Relaxed surfaces of Nb4W5 (I4/mmm)

Miller indices refer to the conventional cell with roughly a = 9.7 Å, c = 3.2 Å. A slab's termination, or an adsorbate's site, needn't be the most stable one. Unless it was free, the lattice is the bulk crystal's, which may come from another functional.

A (110) slab with Nb10W2 beyond the crystal's formula (14 Nb and 7 W atoms), relaxed in r2SCAN:
21
Lattice="3.2052 0 0 1.6026 6.8431 0 0 0 28.4662" pbc="T T F"
Nb 3.205 2.274 7.328
Nb 1.603 4.569 7.328
Nb 1.603 0 7.363
Nb 1.603 2.244 9.637
Nb 3.205 4.599 9.637
W 0 0 9.67
W 1.603 0 11.962
Nb 3.205 2.245 11.989
Nb 1.602 4.599 11.989
W 0 0 14.233
W 1.602 2.272 14.233
W 3.205 4.571 14.233
W 1.603 0 16.504
Nb 3.205 2.245 16.477
Nb 1.602 4.599 16.477
W 0 0 18.796
Nb 1.603 2.244 18.829
Nb 3.205 4.599 18.829
Nb 1.603 0 21.104
Nb 3.205 2.274 21.138
Nb 1.603 4.569 21.138

A (110) slab with Nb6 beyond the crystal's formula (10 Nb and 5 W atoms), relaxed in r2SCAN:
15
Lattice="3.2052 0 0 1.6026 6.8431 0 0 0 23.9788" pbc="T T F"
Nb 0 0 7.436
Nb 1.602 2.277 7.406
Nb 3.206 4.566 7.406
W 1.603 0 9.744
Nb 3.206 2.246 9.735
Nb 1.602 4.597 9.735
W 0 0 11.989
W 1.603 2.286 11.989
W 3.205 4.558 11.989
W 1.603 0 14.235
Nb 3.206 2.246 14.244
Nb 1.602 4.597 14.244
Nb 0 0 16.543
Nb 1.602 2.277 16.573
Nb 3.206 4.566 16.573

A (110) slab with Nb6W3 beyond the crystal's formula (10 Nb and 8 W atoms), relaxed in r2SCAN:
18
Lattice="3.2052 0 0 1.6026 6.8431 0 0 0 26.1662" pbc="T T F"
Nb 0 0 7.413
Nb 1.603 2.273 7.423
Nb 3.205 4.57 7.423
W 3.205 2.275 9.65
W 1.603 4.568 9.65
W 1.603 0 9.667
W 0 0 11.937
Nb 1.603 2.246 11.91
Nb 3.205 4.597 11.91
W 1.603 0 14.229
Nb 3.205 2.246 14.256
Nb 1.603 4.597 14.256
W 0 0 16.499
W 1.603 2.275 16.516
W 3.205 4.568 16.516
Nb 3.205 2.273 18.743
Nb 1.603 4.57 18.743
Nb 1.603 0 18.753

A (110) slab with Nb10W2 beyond the crystal's formula (18 Nb and 12 W atoms), relaxed in r2SCAN:
30
Lattice="6.4103 0 0 1.6026 6.8431 0 0 0 23.9788" pbc="T T F"
Nb 0 0 7.403
Nb 1.622 2.236 7.404
Nb 4.791 2.236 7.406
Nb 3.222 4.607 7.406
Nb 6.391 4.607 7.404
W 3.205 0 7.558
W 1.609 0.001 9.741
Nb 6.412 2.242 9.728
Nb 3.204 2.256 9.738
Nb 1.6 4.601 9.728
Nb 4.809 4.587 9.738
W 6.403 6.842 9.741
W 0 0 11.988
W 3.205 0 11.991
W 1.603 2.283 11.988
W 4.808 2.283 11.991
W 3.205 4.56 11.991
W 6.41 4.56 11.988
W 4.815 0.001 14.237
Nb 6.409 2.256 14.241
Nb 1.604 4.587 14.241
W 3.198 6.842 14.237
Nb 3.207 2.242 14.25
Nb 4.806 4.601 14.25
W 0 0 16.42
Nb 3.205 0 16.576
Nb 1.586 2.236 16.573
Nb 4.827 2.236 16.575
Nb 3.186 4.607 16.575
Nb 6.427 4.607 16.573

A (110) slab with Nb6W3 beyond the crystal's formula (18 Nb and 18 W atoms), relaxed in r2SCAN:
36
Lattice="6.4103 0 0 1.6026 6.8431 0 0 0 26.1662" pbc="T T F"
Nb 1.622 2.246 7.423
Nb 4.79 2.239 7.418
Nb 3.224 4.605 7.417
Nb 6.391 4.595 7.424
Nb 1.602 6.842 7.39
W 3.206 0 7.553
W 6.411 2.271 9.641
W 1.603 4.572 9.641
W 1.602 0 9.67
W 4.808 0 9.668
W 3.205 2.29 9.652
W 4.808 4.553 9.651
W 0.001 -0.001 11.941
W 3.205 0.001 11.94
Nb 1.603 2.247 11.909
Nb 4.808 2.243 11.91
Nb 3.205 4.599 11.911
Nb 6.411 4.597 11.909
W 1.602 0.001 14.225
W 4.808 -0.001 14.226
Nb 3.205 2.246 14.257
Nb 6.411 2.244 14.255
Nb 1.603 4.596 14.257
Nb 4.807 4.6 14.256
W 0 0 16.496
W 3.205 0 16.498
W 1.602 2.272 16.525
W 4.808 2.29 16.515
W 3.205 4.572 16.525
W 6.41 4.553 16.514
W 4.807 0 18.613
Nb 3.224 2.248 18.742
Nb 6.392 2.238 18.749
Nb 1.583 4.597 18.743
Nb 4.826 4.604 18.748
Nb 1.603 0.001 18.777

A (110) slab (8 Nb and 10 W atoms), relaxed in r2SCAN:
18
Lattice="3.2052 0 0 1.6026 6.8431 0 0 0 26.1662" pbc="T T F"
Nb 1.6 2.214 7.408
Nb 3.208 4.629 7.408
W 0 0 7.537
W 3.204 2.287 9.64
W 1.603 4.556 9.64
W 1.603 0 9.672
W 0 0 11.943
Nb 1.603 2.245 11.907
Nb 3.205 4.598 11.907
W 1.603 0 14.223
Nb 3.205 2.245 14.259
Nb 1.603 4.598 14.259
W 0 0 16.494
W 1.602 2.287 16.526
W 3.206 4.556 16.526
W 1.603 0 18.629
Nb 3.203 2.214 18.758
Nb 1.605 4.629 18.758
